Relaxed surfaces of Ta11Se2S3 (C2/m)

Miller indices refer to the conventional cell with roughly a = 36.8 Å, b = 3.3 Å, c = 10.0 Å, beta = 114.5°. A slab's termination, or an adsorbate's site, needn't be the most stable one. Unless it was free, the lattice is the bulk crystal's, which may come from another functional.

A (11 1 -1) slab (30 S, 20 Se and 110 Ta atoms), relaxed in r2SCAN+rVV10:
160
Lattice="10.6355 0 0 2.2037 22.5067 0 0 0 24.7943" pbc="T T F"
Se 4.193 21.787 6.961
S 2.353 17.254 7.115
Se 9.119 16.56 7.183
Se 8.832 8.8 7.256
S 6.939 12.345 7.328
S 10.944 13.031 7.304
S 10.918 20.798 7.26
S 7.081 4.552 7.372
S 4.991 8.117 7.491
Se 3.226 3.537 7.578
Ta 4.548 16.18 7.571
Ta 6.765 17.706 7.595
Ta 4.064 19.078 7.564
Ta 6.564 20.488 7.599
Ta 2.513 11.926 7.684
Ta 4.72 13.441 7.65
Ta 1.997 14.822 7.671
Ta 7.22 14.809 7.693
Ta 4.044 0.773 7.837
Ta 11.174 7.671 7.794
Ta 2.752 9.183 7.78
Ta 5.246 10.585 7.846
Ta 10.672 10.574 7.808
Ta 9.203 19.141 7.797
Ta 9.208 3.323 7.907
Ta 0.831 4.83 7.905
Ta 8.764 6.236 7.884
Ta 8.87 22.055 7.898
Ta 6.562 2.244 8.029
Ta 3.25 6.366 8.002
Ta 9.313 0.556 8.074
Ta 1.166 1.804 8.059
Se 2.625 19.918 9.627
Ta 4.947 21.266 9.557
Ta 2.916 17.157 9.68
S 11.6 15.43 9.826
Ta 5.453 18.424 9.843
S 9.544 11.089 9.94
Ta 6.346 12.68 9.889
Ta 11.4 12.855 9.898
Ta 3.371 14.188 9.923
Se 8.536 14.224 9.869
Ta 5.845 15.568 9.913
Ta 8.358 16.914 9.855
S 10.212 18.585 9.947
Se 7.361 6.951 9.999
Ta 9.5 8.537 10
Ta 3.791 11.331 10.024
Ta 4.36 8.414 10.057
Ta 1.363 9.922 10.053
S 6.241 10.126 10.058
Ta 7.889 19.868 10.051
Ta 5.24 0.173 10.219
S 5.554 2.691 10.225
Ta 2.307 4.12 10.152
Ta 7.494 4.292 10.155
Ta 10.02 5.622 10.157
S 4.201 5.848 10.192
Ta 1.803 7.064 10.16
Ta 10.511 21.062 10.217
Se 2.414 1.357 10.29
Ta 7.919 1.408 10.27
Ta 10.427 2.771 10.282
Ta 2.324 22.432 10.497
Ta 3.93 19.284 11.854
Se 1.763 17.768 12.043
Ta 1.858 14.995 12.144
Ta 4.393 16.38 12.149
Ta 7.308 14.858 12.2
S 9.183 16.519 12.177
S 8.553 9.017 12.328
Ta 5.244 10.624 12.342
Ta 10.401 10.762 12.297
Ta 2.316 12.11 12.276
Se 7.333 12.226 12.309
S 10.591 13.307 12.255
Ta 4.759 13.517 12.268
Ta 6.851 17.783 12.259
Ta 10.955 7.844 12.396
Ta 2.72 9.281 12.398
Ta 9.496 19.02 12.417
Ta 6.382 20.612 12.377
Ta 8.916 3.608 12.526
S 3.083 3.818 12.539
Se 6.342 4.899 12.486
Ta 0.723 5.015 12.518
Ta 3.274 6.363 12.497
Ta 8.431 6.501 12.452
S 5.121 8.109 12.466
Ta 9.028 21.849 12.535
S 4.492 0.606 12.617
Ta 9.282 0.745 12.645
Ta 1.181 2.131 12.65
Ta 6.366 2.267 12.594
Se 3.48 21.864 12.751
Ta 11.948 20.348 12.94
Ta 2.919 17.2 14.297
Ta 3.248 14.354 14.512
Ta 5.756 15.717 14.525
Se 11.261 15.769 14.504
Ta 1.236 10.061 14.634
S 9.474 11.277 14.602
Ta 3.655 11.504 14.637
Ta 6.181 12.833 14.639
Ta 11.368 13.006 14.642
S 8.121 14.435 14.569
Ta 8.435 16.953 14.575
Ta 5.367 18.57 14.577
S 7.434 7 14.736
Ta 1.677 7.203 14.742
Ta 9.315 8.712 14.737
Ta 7.99 19.764 14.743
Ta 9.884 5.794 14.77
Ta 4.175 8.588 14.795
Se 6.314 10.175 14.796
S 5.666 21.047 14.847
Ta 5.317 0.212 14.939
Ta 7.83 1.557 14.881
Se 5.139 2.901 14.925
Ta 10.304 2.937 14.872
Ta 2.275 4.27 14.896
Ta 7.329 4.445 14.905
S 4.131 6.036 14.854
S 2.074 1.696 14.968
Ta 10.426 21.208 14.951
Ta 2.327 22.475 15.114
Ta 10.932 18.366 15.237
Se 2.618 19.715 15.167
Ta 1.874 15.322 16.735
Ta 4.362 16.57 16.72
Ta 10.425 10.759 16.793
Ta 7.113 14.882 16.765
Ta 8.429 6.541 16.948
Ta 4.91 10.89 16.911
Ta 2.208 12.296 16.889
Ta 4.467 13.803 16.887
Ta 7.008 17.577 16.897
Ta 3.002 6.551 16.986
Ta 10.923 7.942 17.014
Ta 2.501 9.454 17
Ta 9.631 16.353 16.958
Ta 6.676 20.492 16.997
Ta 1.042 2.303 17.123
Ta 6.455 2.316 17.101
Ta 8.955 3.685 17.144
Ta 0.526 5.2 17.11
Ta 9.127 0.945 17.223
Se 10.449 13.589 17.216
Ta 9.314 19.144 17.195
Ta 11.814 20.554 17.23
Ta 9.114 21.926 17.199
S 8.684 9.009 17.304
S 6.594 12.574 17.422
S 2.731 4.095 17.49
S 6.736 4.781 17.466
Se 4.842 8.325 17.539
S 4.96 18.834 17.534
Se 4.556 0.566 17.612
S 2.89 22.379 17.68
Se 11.686 17.845 17.834

A (710) slab (24 S, 16 Se and 88 Ta atoms), relaxed in r2SCAN+rVV10 with the first 48 atoms held:
128
Lattice="10.1047 0 0 -2.5832 20.4124 0 0 0 25.7746" pbc="T T F"
Ta 2.013 11.183 10.897
Ta 3.059 8.443 11.019
Ta 6.329 20.012 10.953
Ta 7.23 17.353 11.131
Ta 4.144 5.826 11.226
Ta -1.807 14.639 11.271
S 6.42 0.38 11.493
S 4.316 3.279 11.482
S 0.622 9.231 11.564
S -1.482 12.13 11.553
Ta 0.794 6.684 11.82
Ta 4.162 18.284 11.775
Ta 5.229 15.57 11.915
Ta 1.879 4.067 12.027
Ta 2.926 1.327 12.149
Ta 6.131 12.91 12.092
Ta 7.142 10.193 12.23
Se 8.176 7.441 12.344
Ta 8.84 4.63 12.416
S 2.703 16.306 12.424
Se 0.944 19.161 12.382
Ta -0.074 2.143 12.713
Ta 3.093 13.828 12.727
Ta 4.108 11.114 12.867
Ta -1.753 19.92 12.907
Ta -0.738 17.207 13.047
Ta 5.012 8.479 13.062
Se 6.867 3.181 13.431
Ta 6.203 5.992 13.358
Se 1.411 11.874 13.393
S -0.348 14.729 13.35
Ta 7.901 0.43 13.545
Ta 2.013 9.295 13.626
Ta 3.059 6.555 13.748
Ta 6.329 18.124 13.682
Ta 7.23 15.465 13.86
Ta 4.144 3.939 13.955
Ta 8.298 12.751 14
S 4.316 1.391 14.21
S 3.837 18.904 14.222
S 0.622 7.343 14.293
S 8.623 10.243 14.282
Ta 0.794 4.796 14.548
Ta 4.162 16.396 14.504
Ta 5.229 13.682 14.643
Ta 1.879 2.18 14.755
Ta 6.131 11.023 14.821
Ta 0.342 19.852 14.877
Se 4.123 15.041 7.451
Ta 0.754 3.272 7.648
Ta 5.039 12.324 7.736
S -0.691 18.518 7.673
Ta 1.681 0.623 7.842
Se 6.763 7.007 7.922
Ta 6.079 9.641 8.058
Ta 9.003 1.457 8.255
Ta 3.323 10.288 8.284
Ta 2.491 13.095 8.278
S 6.554 2.049 8.431
Ta 8.065 4.078 8.414
S 0.979 11.068 8.442
Ta 7.133 19.227 8.437
S 3.964 5.134 8.517
Ta 4.128 7.594 8.681
Ta -1.879 16.611 8.732
S -1.658 14.132 8.779
Ta 5.306 17.384 9.117
Ta 0.915 8.651 9.246
Ta 4.288 20.127 9.176
Ta 1.767 6.04 9.312
Ta 6.043 14.74 9.306
Ta 2.836 3.192 9.406
Ta 7.107 12.077 9.533
S 2.911 18.079 9.473
Se 3.616 0.642 9.588
Se 8.265 9.453 9.616
Ta 8.907 6.512 9.714
Ta 3.213 15.655 10.027
Ta -0.046 4.004 10.058
Ta 0.853 1.357 10.242
Ta 4.142 12.92 10.253
Ta -0.684 19.085 10.263
Ta 5.058 10.326 10.381
Ta 6.317 7.796 10.509
Se 1.436 13.794 10.553
S -0.286 16.615 10.635
Se 6.802 5.059 10.679
Ta 7.841 2.362 10.751
Ta 7.202 8.261 15.023
Se 8.241 5.564 15.096
S 2.641 14.42 15.14
Se 0.919 17.241 15.221
Ta 8.726 2.826 15.265
Ta 9.985 0.297 15.394
Ta 4.085 9.265 15.533
Ta 3.039 11.95 15.512
Ta -1.787 18.115 15.521
Ta 4.984 6.619 15.717
Ta -0.858 15.38 15.747
Ta 6.136 4.111 16.06
Se 6.778 1.169 16.159
Se 1.322 9.98 16.187
Ta 5.353 18.957 16.242
S -0.556 12.956 16.302
Ta 2.102 7.431 16.369
Ta 4.024 1.971 16.528
Ta 3.171 4.582 16.463
Ta 6.416 16.295 16.468
Ta 8.171 10.908 16.598
Ta 7.154 13.651 16.658
Ta 4.234 14.424 17.043
S 4.013 16.903 16.996
Ta 0.81 3.029 17.093
S 0.974 5.488 17.258
S 8.489 8.573 17.344
Ta 5.326 11.808 17.337
S 1.376 19.967 17.332
Ta 6.978 6.545 17.36
Ta 1.615 0.334 17.491
Ta 6.039 9.165 17.52
Ta -0.136 17.94 17.497
Ta 8.964 0.981 17.716
Se 8.28 3.615 17.853
Ta 3.257 9.999 17.933
Ta 7.421 18.71 18.038
Ta 4.185 7.351 18.126
S 3.046 12.517 18.102
Se -1.768 15.994 18.323

A (20-1) slab (12 S, 8 Se and 44 Ta atoms), relaxed in r2SCAN+rVV10 with the first 48 atoms held:
64
Lattice="3.318 0 0 1.659 16.9846 0 0 0 37.7736" pbc="T T F"
Ta 3.318 13.93 11.824
S 1.659 4.625 12.067
Ta 3.318 6.555 12.099
Ta 1.659 15.966 12.716
Ta 1.659 8.845 12.827
Se 1.659 1.326 13.027
Ta 3.318 11.043 13.401
Ta 3.318 3.656 13.715
Ta 1.659 13.329 14.072
Ta 1.659 5.941 14.386
Se 3.318 15.659 14.76
Ta 3.318 8.14 14.96
Ta 3.318 1.019 15.07
Ta 1.659 10.43 15.687
S 3.318 12.36 15.719
Ta 1.659 3.055 15.962
Ta 3.318 5.225 16.543
Ta 1.659 7.506 17.218
Ta 1.659 -0.002 17.311
S 3.318 9.409 17.321
S 1.659 15.03 17.437
Ta 3.318 2.174 18.073
Se 1.659 11.974 18.705
Ta 1.659 4.492 18.776
Ta 3.318 14.03 18.998
Se 3.318 6.548 19.068
Ta 1.659 16.348 19.7
S 3.318 3.492 20.336
Ta 1.659 1.539 20.463
S 1.659 9.112 20.453
Ta 3.318 11.015 20.555
Ta 1.659 13.297 21.231
Ta 3.318 15.467 21.812
S 1.659 6.162 22.054
Ta 3.318 8.092 22.086
Ta 3.318 0.518 22.703
Ta 1.659 10.381 22.814
Se 1.659 2.863 23.014
Ta 3.318 12.58 23.388
Ta 3.318 5.193 23.702
Ta 1.659 14.866 24.059
Ta 1.659 7.478 24.373
Se 1.659 0.211 24.747
Ta 3.318 9.677 24.947
Ta 3.318 2.555 25.057
Ta 1.659 11.967 25.674
S 3.318 13.897 25.706
Ta 1.659 4.591 25.949
S 1.659 13.709 7.649
Se 1.659 10.425 8.699
Ta 3.318 12.497 8.985
Ta 1.659 14.881 9.829
S 1.659 7.543 10.448
Ta 3.318 9.48 10.582
Ta 3.318 16.853 10.713
Ta 1.659 11.751 11.223
Ta 3.318 6.771 26.551
Ta 1.659 1.669 27.061
Ta 1.659 9.042 27.191
S 3.318 10.978 27.325
Ta 3.318 3.64 27.945
Ta 1.659 6.024 28.788
Se 3.318 8.096 29.075
S 3.318 4.813 30.125

A (71-1) slab (24 S, 16 Se and 88 Ta atoms), relaxed in r2SCAN+rVV10 with the first 50 atoms held:
128
Lattice="10.6355 0 0 0.1335 18.9015 0 0 0 26.4349" pbc="T T F"
S 7.604 11.944 11.042
Ta 7.213 1.261 11.267
Ta 1.751 1.426 11.299
Se 4.663 10.672 11.262
Ta 9.919 10.743 11.276
Ta 7.25 9.463 11.593
Ta 4.799 18.883 11.629
S 10.616 18.696 11.717
Ta 4.776 7.836 11.802
Ta 2.271 9.684 11.833
S 7.2 17.725 11.918
Ta 10.432 8.057 12.042
Ta 2.381 17.539 12.006
Ta 5.296 16.094 12.336
Se 2.384 6.848 12.373
Ta 7.763 6.777 12.359
Ta 10.469 16.259 12.368
S 10.078 5.576 12.594
Ta 5.39 5.274 12.67
Se 8.353 14.685 12.737
Ta 2.72 14.833 12.697
Ta 2.849 4.024 13.049
Ta 8.239 3.963 13.045
S 5.087 13.633 12.951
Ta 0.28 13.478 13.06
Ta 5.731 2.593 13.375
Ta 3.162 12.048 13.385
Ta 8.407 12.109 13.39
S 0.924 2.438 13.484
Ta 3.292 1.239 13.738
Se 8.294 1.387 13.698
S 6.569 10.495 13.841
Ta 0.622 10.797 13.765
Se 3.628 9.223 14.062
Ta 8.884 9.294 14.076
Ta 6.311 18.714 14.067
Ta 0.849 18.879 14.099
Ta 6.215 8.014 14.393
Ta 3.764 17.434 14.429
S 9.58 17.247 14.517
Ta 3.74 6.387 14.602
Ta 1.236 8.235 14.633
S 6.165 16.276 14.718
Ta 9.397 6.608 14.842
Ta 1.345 16.09 14.806
Ta 4.261 14.645 15.135
Ta 6.727 5.328 15.158
Se 1.349 5.4 15.173
Ta 9.434 14.81 15.168
S 9.043 4.127 15.393
S 3.115 5.038 7.65
Se 9.878 4.358 7.711
Se 5.784 11.331 7.801
Ta 7.689 5.671 7.944
Ta 4.95 6.74 7.872
S 8.957 13.264 7.912
Ta 0.289 14.877 8.043
Ta 5.412 4.107 8.233
Ta 2.764 13.73 8.263
Ta 8.071 2.768 8.628
Ta 0.497 12.197 8.556
S 1.114 1.07 8.732
Ta 2.831 2.852 8.705
S 7.798 0.338 8.798
Ta 5.574 1.486 8.852
Ta 8.394 11.021 8.941
Ta 5.951 9.179 9.122
Ta 3.343 11.213 9.069
Ta 3.354 0.052 9.2
Se 3.342 8.442 9.337
Ta 0.834 9.574 9.399
Ta 8.727 8.293 9.536
S 0.318 7.156 9.629
Ta 1.007 17.655 9.65
Ta 6.21 17.687 9.66
Se 9.463 16.147 9.831
Ta 3.623 16.292 9.778
Ta 6.421 6.691 10.012
S 5.926 15.237 10.021
Ta 9.325 5.422 10.181
Ta 3.803 5.526 10.169
Ta 1.335 14.868 10.364
Ta 9.427 13.552 10.525
Ta 6.79 4.028 10.619
Ta 4.14 13.527 10.602
S 1.852 3.928 10.706
Se 9.37 2.806 10.893
Ta 4.285 2.715 10.98
Ta 1.697 12.238 11.024
Ta 4.314 3.833 15.411
Se 7.277 13.266 15.542
Ta 1.726 13.356 15.455
S 4.159 12.143 15.729
Ta 1.872 2.544 15.833
Ta 9.857 12.043 15.816
Ta 7.22 2.519 15.91
Ta 4.677 1.203 16.071
Ta 2.209 10.545 16.266
Ta 7.322 10.649 16.254
S 0.085 0.834 16.413
Ta 10.226 9.381 16.423
Se 7.317 18.826 16.604
Ta 2.522 18.681 16.657
S 5.693 8.915 16.806
Ta 5.137 17.318 16.785
Ta 10.57 17.286 16.775
Ta 7.92 7.778 16.899
Ta 5.177 6.497 17.036
Se 2.669 7.629 17.098
Ta 2.658 16.02 17.235
Ta 0.06 6.892 17.313
Ta 2.668 4.858 17.366
Ta 8.253 5.051 17.494
Ta 0.438 14.585 17.583
S 8.849 15.733 17.637
Ta 3.181 13.219 17.73
S 4.897 15.001 17.703
Ta 8.576 13.303 17.807
Ta 5.514 3.874 17.879
Ta 3.247 2.341 18.172
Ta 0.599 11.964 18.202
Ta 5.723 1.194 18.392
S 7.689 2.807 18.523
Ta 8.958 10.401 18.491
Se 0.227 4.74 18.634
Ta 1.062 9.331 18.563
Se 6.769 11.713 18.724
S 2.897 11.033 18.785

A (100) slab (6 S, 4 Se and 22 Ta atoms), relaxed in r2SCAN+rVV10:
32
Lattice="3.318 0 0 0 10.1047 0 0 0 32.7299" pbc="T T F"
Ta 0 4.022 7.66
Ta 1.659 5.928 8.528
Ta 1.659 3.077 9.58
Se 0 7.729 9.601
S 1.659 0.705 10.34
Ta 0 5.069 10.628
Ta 0 1.931 11.676
Ta 1.659 7.2 11.654
Ta 1.659 4.116 12.704
S 0 8.691 12.842
Se 1.659 1.427 13.674
Ta 0 6.152 13.756
Ta 1.659 8.302 14.731
Ta 0 3.118 14.862
Ta 1.659 5.239 15.835
S 0 9.74 16.001
S 1.659 2.72 16.729
Ta 0 7.221 16.895
Ta 1.659 9.342 17.868
Ta 0 4.158 17.999
Ta 1.659 6.308 18.974
Se 0 0.928 19.056
S 1.659 3.769 19.888
Ta 0 8.343 20.026
Ta 1.659 0.424 21.054
Ta 0 5.26 21.076
Ta 1.659 7.39 22.102
S 0 1.65 22.39
Se 1.659 4.731 23.129
Ta 0 9.383 23.15
Ta 0 6.531 24.202
Ta 1.659 8.437 25.07

A (71-1) slab (24 S, 16 Se and 88 Ta atoms), relaxed in r2SCAN+rVV10 with the first 56 atoms held:
128
Lattice="10.6355 0 0 0.1335 18.9015 0 0 0 27.1942" pbc="T T F"
Ta 7.432 7.034 11.318
Se 1.799 7.182 11.278
Ta 4.762 16.592 11.345
S 10.709 16.29 11.421
Ta 10.318 5.607 11.647
Se 7.768 15.018 11.642
Ta 4.856 5.773 11.679
Ta 2.389 15.089 11.656
Ta 7.771 4.328 12.009
Ta 10.355 13.81 11.973
S 2.952 4.141 12.097
Ta 7.881 12.182 12.182
Ta 5.376 14.03 12.212
S 10.172 3.17 12.298
Ta 5.352 2.984 12.385
Ta 2.902 12.403 12.422
Ta 8.268 1.538 12.715
Ta 2.805 1.704 12.748
Ta 0.232 11.123 12.738
Se 5.489 11.195 12.753
Ta 8.495 9.62 13.049
S 2.548 9.923 12.973
Se 0.689 0.13 13.117
Ta 5.692 0.277 13.076
S 8.192 17.979 13.331
Ta 0.709 8.309 13.424
Ta 5.954 8.37 13.429
Ta 3.386 17.824 13.44
Ta 8.836 6.94 13.755
Ta 6.268 16.394 13.765
Ta 0.877 16.455 13.77
S 4.03 6.785 13.863
Ta 6.397 5.585 14.118
Se 0.764 5.733 14.078
Ta 3.727 15.144 14.145
S 9.674 14.841 14.221
Ta 9.283 4.158 14.447
Se 6.733 13.569 14.441
Ta 3.821 4.324 14.479
Ta 1.354 13.641 14.456
Ta 6.736 2.879 14.809
Ta 9.32 12.361 14.773
S 1.917 2.692 14.897
Ta 6.846 10.733 14.982
Ta 4.341 12.582 15.012
S 9.137 1.721 15.097
Ta 4.317 1.535 15.185
Ta 1.867 10.954 15.221
Ta 7.233 0.09 15.515
Ta 1.77 0.255 15.547
Ta 9.833 9.674 15.538
Se 4.454 9.746 15.553
Ta 7.46 8.172 15.849
S 1.513 8.474 15.773
Se 10.423 17.582 15.916
Ta 4.79 17.73 15.876
Ta 10.451 12.611 7.628
S 6.289 9.445 8.033
Ta 2.357 11.433 7.996
Se 2.518 8.716 8.091
Ta 8.06 11.228 8.142
Ta 0.146 9.955 8.218
S 1.255 17.484 8.452
Ta 8.526 8.46 8.587
Se 8.436 16.406 8.698
Ta 0.582 7.183 8.974
S 4.273 5.425 9.084
Ta 5.965 7.218 9.064
Ta 3.368 16.412 9.052
S 0.309 4.722 9.196
Ta 8.71 5.836 9.218
Ta 0.785 15.194 9.281
Ta 8.935 13.783 9.438
Ta 6.233 15.383 9.532
Ta 6.492 4.401 9.591
Se 6.445 12.741 9.727
Ta 3.803 13.801 9.694
Ta 1.208 12.564 10.025
Se 2.002 1.526 10.117
Ta 9.223 3.134 10.052
Ta 4.026 3.158 10.093
S 3.571 11.346 10.11
S 8.958 0.673 10.326
Ta 6.685 1.737 10.3
Ta 9.49 11.089 10.332
Ta 1.776 9.738 10.586
Ta 6.925 9.882 10.578
Ta 4.365 0.309 10.66
Ta 1.904 17.94 10.867
Ta 7.358 17.859 10.946
Ta 9.886 8.386 10.995
S 5.005 8.259 11.084
S 7.217 16.504 16.11
Ta 4.864 6.905 16.248
Ta 2.336 16.377 16.199
Ta 10.318 6.824 16.327
Ta 7.723 5.553 16.534
Ta 5.297 14.882 16.616
Ta 10.446 15.026 16.609
Ta 5.404 4.126 16.894
S 3.13 5.19 16.869
Ta 2.732 13.675 16.862
Ta 2.865 2.729 17.143
Ta 8.062 2.704 17.101
Se 10.087 4.336 17.077
S 8.651 13.418 17.084
Ta 0.378 12.2 17.169
Ta 8.419 10.962 17.5
Se 5.777 12.023 17.467
Ta 5.597 1.461 17.603
Ta 5.989 9.381 17.662
Ta 3.287 10.981 17.757
Ta 0.802 9.57 17.914
Ta 3.378 0.026 17.976
S 1.144 1.14 17.998
S 7.815 0.438 18.111
Ta 8.853 8.352 18.142
Ta 6.256 17.546 18.13
Ta 1.004 17.581 18.221
Se 3.786 8.358 18.496
Ta 3.696 16.304 18.607
S 0.331 7.28 18.742
Ta 1.44 14.809 18.976
Ta 4.162 13.536 19.052
Se 9.704 16.048 19.103
Ta 9.865 13.33 19.198
S 5.933 15.319 19.161
Ta 1.771 12.153 19.567

A (710) slab (24 S, 16 Se and 88 Ta atoms), relaxed in r2SCAN+rVV10 with the first 58 atoms held:
128
Lattice="10.1047 0 0 -2.5832 20.4124 0 0 0 27.9593" pbc="T T F"
Ta 4.108 11.114 11.564
Ta -1.753 19.92 11.605
Ta -0.738 17.207 11.744
Ta 5.012 8.479 11.759
S -0.348 14.729 12.048
Se 6.867 3.181 12.128
Ta 6.203 5.992 12.055
Se 1.411 11.874 12.09
Ta 7.901 0.43 12.242
Ta 2.013 9.295 12.323
Ta 3.059 6.555 12.445
Ta 6.329 18.124 12.379
Ta 7.23 15.465 12.557
Ta 4.144 3.939 12.652
Ta 8.298 12.751 12.697
S 4.316 1.391 12.907
S 3.837 18.904 12.919
S 0.622 7.343 12.99
S 8.623 10.243 12.979
Ta 0.794 4.796 13.245
Ta 4.162 16.396 13.201
Ta 5.229 13.682 13.341
Ta 1.879 2.18 13.453
Ta 6.131 11.023 13.518
Ta 0.342 19.852 13.574
Ta 7.142 8.305 13.656
Ta 8.84 2.743 13.842
Se 8.176 5.554 13.769
Se 0.944 17.273 13.808
S 2.703 14.418 13.85
Ta 10.031 0.256 14.139
Ta 3.093 11.94 14.153
Ta 4.108 9.227 14.293
Ta -1.753 18.033 14.333
Ta 5.012 6.591 14.487
Ta -0.738 15.319 14.473
Ta 6.203 4.104 14.784
Se 1.411 9.986 14.818
S -0.348 12.841 14.776
Se 6.867 1.294 14.857
Ta 5.318 18.954 14.971
Ta 2.013 7.408 15.052
Ta 6.329 16.237 15.108
Ta 3.059 4.667 15.174
Ta 7.23 13.578 15.286
Ta 4.144 2.051 15.381
Ta 8.298 10.863 15.425
S 3.837 17.017 15.648
S 1.733 19.916 15.636
S 0.622 5.456 15.719
S 8.623 8.355 15.707
Ta 4.162 14.508 15.93
Ta 0.794 2.909 15.974
Ta 5.229 11.794 16.069
Ta 1.879 0.292 16.181
Ta 6.131 9.135 16.247
Ta 0.342 17.964 16.303
Ta 7.142 6.417 16.384
S 3.992 4.891 7.209
Se 3.01 0.624 8.006
Ta 2.083 5.976 8.212
Ta 2.789 3.196 8.37
Ta 0.67 1.431 8.946
Ta -0.021 4.245 8.864
S -0.715 16.644 9.134
Ta -0.849 19.123 9.197
Se 6.898 5.273 9.367
Ta 5.895 7.817 9.409
Ta 3.015 8.076 9.72
Ta 6.401 19.983 9.66
Ta 8.031 2.332 9.769
S 6.6 0.224 9.921
Ta 4.216 5.646 9.931
Ta 7.113 17.372 9.855
S 0.849 9.142 10.14
S 8.284 12.241 10.067
S 4.393 3.097 10.181
Ta 8.183 14.726 10.16
Ta 0.809 6.645 10.546
Ta 5.295 15.547 10.601
Ta 4.261 18.257 10.602
Ta 2.926 1.221 10.812
Ta 1.916 4.033 10.78
Ta 5.997 12.949 10.807
S 2.913 16.187 10.818
Ta 7.038 10.312 11.024
Se 1.045 19.088 11.037
Se 7.886 7.801 11.093
Ta 8.856 4.598 11.182
Ta -0.063 2.129 11.466
Ta 3.212 13.825 11.544
Ta 8.878 0.967 16.433
Se 8.228 3.669 16.527
S 2.636 12.566 16.562
Ta 3.038 10.07 16.931
Ta 7.394 18.84 16.94
Ta 4.062 7.349 16.995
Se 0.698 15.502 17.003
Ta -0.911 13.45 17.101
Ta -1.861 16.208 17.06
Ta 5.041 4.68 17.161
Ta 6.263 2.118 17.458
Se 1.311 8.114 17.597
Ta 5.308 17.082 17.608
S -0.582 11.075 17.796
Ta 6.401 14.339 17.797
Ta 4.333 0.23 17.931
Ta 3.086 2.735 17.852
Ta 2 5.517 17.861
Ta 8.177 9.014 18.027
Ta 7.13 11.714 18.031
Ta 0.678 1.117 18.415
S 0.637 3.542 18.508
Ta 4.223 12.515 18.464
S 4.134 15.014 18.539
Ta 5.103 20.277 18.472
S 8.414 6.636 18.717
Se 3.221 18.595 18.707
Ta 5.302 9.889 18.756
Ta 7.048 4.562 18.918
Ta 6.02 7.285 18.953
Ta 3.191 8.104 19.435
S 3.031 10.601 19.522
Ta 4.226 5.357 19.66
Ta 5.074 2.666 19.791
Se 7.708 2.113 19.88
Ta 2.371 3.55 20.222
Se 1.873 6.175 20.585

A (10-1) slab (18 S, 12 Se and 66 Ta atoms), relaxed in r2SCAN+rVV10 with the first 68 atoms held:
96
Lattice="3.318 0 0 0 33.9353 0 0 0 34.2695" pbc="T T F"
Ta 1.659 31.625 11.759
Ta 0 23.236 11.856
S 1.659 14.792 12.449
Ta 1.659 28.402 12.416
Ta 0 20.013 12.513
Se 1.659 11.498 12.761
Ta 0 16.695 12.903
Ta 1.659 25.169 13.052
Ta 0 33.308 13.211
S 1.659 8.249 13.589
Ta 0 13.377 13.646
Ta 1.659 21.917 13.706
Ta 0 30.389 13.73
Se 1.659 1.522 14.198
Ta 0 10.037 14.247
S 1.659 4.957 14.252
Ta 1.659 18.55 14.272
Ta 0 27.143 14.421
Ta 0 6.792 14.85
Ta 1.659 15.385 14.999
Ta 0 23.898 15.024
S 1.659 28.978 15.019
Se 1.659 32.413 15.073
Ta 0 3.546 15.541
Ta 1.659 12.019 15.564
Ta 0 20.559 15.625
S 1.659 25.687 15.682
Ta 0 0.627 16.06
Ta 1.659 8.767 16.219
Ta 0 17.24 16.368
Se 1.659 22.438 16.51
Ta 0 13.922 16.758
S 1.659 19.144 16.822
Ta 1.659 5.533 16.855
Ta 0 10.699 17.415
S 0 31.024 17.447
Ta 1.659 2.31 17.512
Se 0 27.73 17.76
Ta 1.659 32.928 17.901
Ta 0 7.466 18.05
Ta 1.659 15.605 18.209
S 0 24.481 18.588
Ta 1.659 29.609 18.644
Ta 0 4.214 18.705
Ta 1.659 12.686 18.729
Se 0 17.755 19.196
Ta 1.659 26.27 19.246
Ta 0 0.847 19.27
S 0 21.19 19.25
Ta 1.659 9.44 19.42
Ta 1.659 23.025 19.848
Ta 1.659 6.195 20.023
S 0 11.275 20.018
Ta 0 31.618 19.998
Se 0 14.71 20.072
Ta 1.659 19.779 20.539
Ta 1.659 2.856 20.624
Ta 0 28.251 20.563
S 0 7.984 20.68
Ta 1.659 16.86 21.059
Ta 0 24.999 21.218
Ta 1.659 33.472 21.367
Se 0 4.735 21.508
S 0 1.441 21.821
Ta 1.659 30.154 21.756
Ta 0 21.766 21.853
Ta 1.659 26.932 22.413
Ta 0 18.543 22.51
Se 0 29.224 7.734
S 0 32.671 7.7
S 0 25.965 8.566
Ta 1.659 31.119 8.62
S 0 22.758 9.195
Ta 1.659 27.771 9.255
Se 0 19.458 9.588
Ta 1.659 24.565 9.895
Ta 0 33.129 10.133
Ta 1.659 21.376 10.508
Ta 0 29.734 10.538
Ta 1.659 18.231 11.243
Ta 0 26.492 11.221
Ta 1.659 0.814 11.56
Ta 0 15.418 22.71
Ta 1.659 23.675 23.049
Ta 0 31.936 23.026
Ta 1.659 20.434 23.732
Ta 0 28.792 23.761
Ta 1.659 17.039 24.136
Ta 0 25.603 24.374
Se 1.659 30.71 24.682
Ta 0 22.397 25.014
S 1.659 27.41 25.075
Ta 0 19.049 25.65
S 1.659 24.203 25.704
Se 1.659 20.944 26.535
S 1.659 17.497 26.569
